Relaxed crystal structures

YRe4Si2 (Cmmm), relaxed in r2SCAN:
{"group": "Cmmm", "cell": {"a": 4.113, "b": 13.843, "c": 4.068}, "sites": [["Y", "2a", 0, 0, 0], ["Re", "4j", 0, 0.1878, 0.5], ["Re", "4i", 0, 0.3051, 0], ["Si", "4j", 0, 0.4126, 0.5]]}

YZr4N2 (R-3m), relaxed in r2SCAN:
{"group": "R-3m", "cell": {"a": 3.302, "c": 39.781}, "sites": [["Y", "3a", 0, 0, 0], ["Zr", "6c", 0, 0, 0.2648], ["Zr", "6c", 0, 0, 0.1348], ["N", "6c", 0, 0, 0.3707]]}

YRu4Si2 (P42/mnm), relaxed in r2SCAN:
{"group": "P4_2/mnm", "cell": {"a": 7.469, "c": 3.844}, "sites": [["Y", "2a", 0, 0, 0], ["Ru", "8i", 0.1591, 0.5786, 0], ["Si", "4f", 0.2816, 0.2816, 0]]}

YPd2O4 (I41/a), relaxed in r2SCAN:
{"group": "I4_1/a", "origin": 2, "cell": {"a": 5.746, "c": 10.009}, "sites": [["Y", "4b", 0, 0.25, 0.625], ["Pd", "8c", 0, 0, 0], ["O", "16f", 0.3096, 0.0942, 0.0729]]}

YB2C4 (Cmcm), relaxed in PBEsol:
{"group": "Cmcm", "cell": {"a": 7.956, "b": 4.566, "c": 8.392}, "sites": [["Y", "4a", 0, 0, 0], ["B", "8g", 0.1686, 0.8119, 0.25], ["C", "4c", 0, 0.3177, 0.25], ["C", "4c", 0, 0.6393, 0.25], ["C", "8g", 0.1589, 0.1554, 0.25]]}

YBe2C4 (Cmcm), relaxed in PBEsol:
{"group": "Cmcm", "cell": {"a": 8.954, "b": 4.725, "c": 8.01}, "sites": [["Y", "4a", 0, 0, 0], ["Be", "8g", 0.1826, 0.8108, 0.25], ["C", "4c", 0, 0.334, 0.25], ["C", "4c", 0, 0.64, 0.25], ["C", "8g", 0.1399, 0.1819, 0.25]]}

YB2C4 (Ibam), relaxed in PBEsol:
{"group": "Ibam", "cell": {"a": 7.961, "b": 4.564, "c": 8.373}, "sites": [["Y", "4a", 0, 0, 0.25], ["B", "8j", 0.1694, 0.1648, 0], ["C", "8j", 1.0008, 0.3389, 0], ["C", "8j", 0.8414, 0.1782, 0]]}

YOs4Si2 (P42/mnm), relaxed in r2SCAN:
{"group": "P4_2/mnm", "cell": {"a": 7.482, "c": 3.888}, "sites": [["Y", "2a", 0, 0, 0], ["Os", "8i", 0.1601, 0.5805, 0], ["Si", "4f", 0.2834, 0.2834, 0]]}

YOs4Ge2 (P42/mnm), relaxed in PBEsol:
{"group": "P4_2/mnm", "cell": {"a": 7.548, "c": 3.941}, "sites": [["Y", "2a", 0, 0, 0], ["Os", "8i", 0.1537, 0.5835, 0], ["Ge", "4f", 0.2864, 0.2864, 0]]}

YB2C4 (P3121), relaxed in r2SCAN:
{"group": "P3_121", "cell": {"a": 4.568, "c": 12.758}, "sites": [["Y", "3a", 0.706, 0, "1/3"], ["C", "3b", 0.0093, 0, "5/6"], ["C", "3b", 0.3302, 0, "5/6"], ["C", "6c", 0.0116, 0.3214, 0.8287], ["B", "6c", 0.347, 0.6687, 0.8325]]}

YB2C2 (P4/mbm), relaxed in r2SCAN:
{"group": "P4/mbm", "cell": {"a": 5.336, "c": 3.58}, "sites": [["Y", "2a", 0, 0, 0], ["B", "4h", 0.3635, 0.8635, 0.5], ["C", "4h", 0.162, 0.662, 0.5]]}

YRe4P2 (P42/mnm), relaxed in r2SCAN:
{"group": "P4_2/mnm", "cell": {"a": 7.375, "c": 3.979}, "sites": [["Y", "2a", 0, 0, 0], ["Re", "8i", 0.1622, 0.5845, 0], ["P", "4f", 0.2887, 0.2887, 0]]}

YPt2O4 (I41/a), relaxed in r2SCAN:
{"group": "I4_1/a", "origin": 2, "cell": {"a": 5.781, "c": 10.075}, "sites": [["Y", "4b", 0, 0.25, 0.625], ["Pt", "8c", 0, 0, 0], ["O", "16f", 0.3102, 0.0897, 0.0743]]}
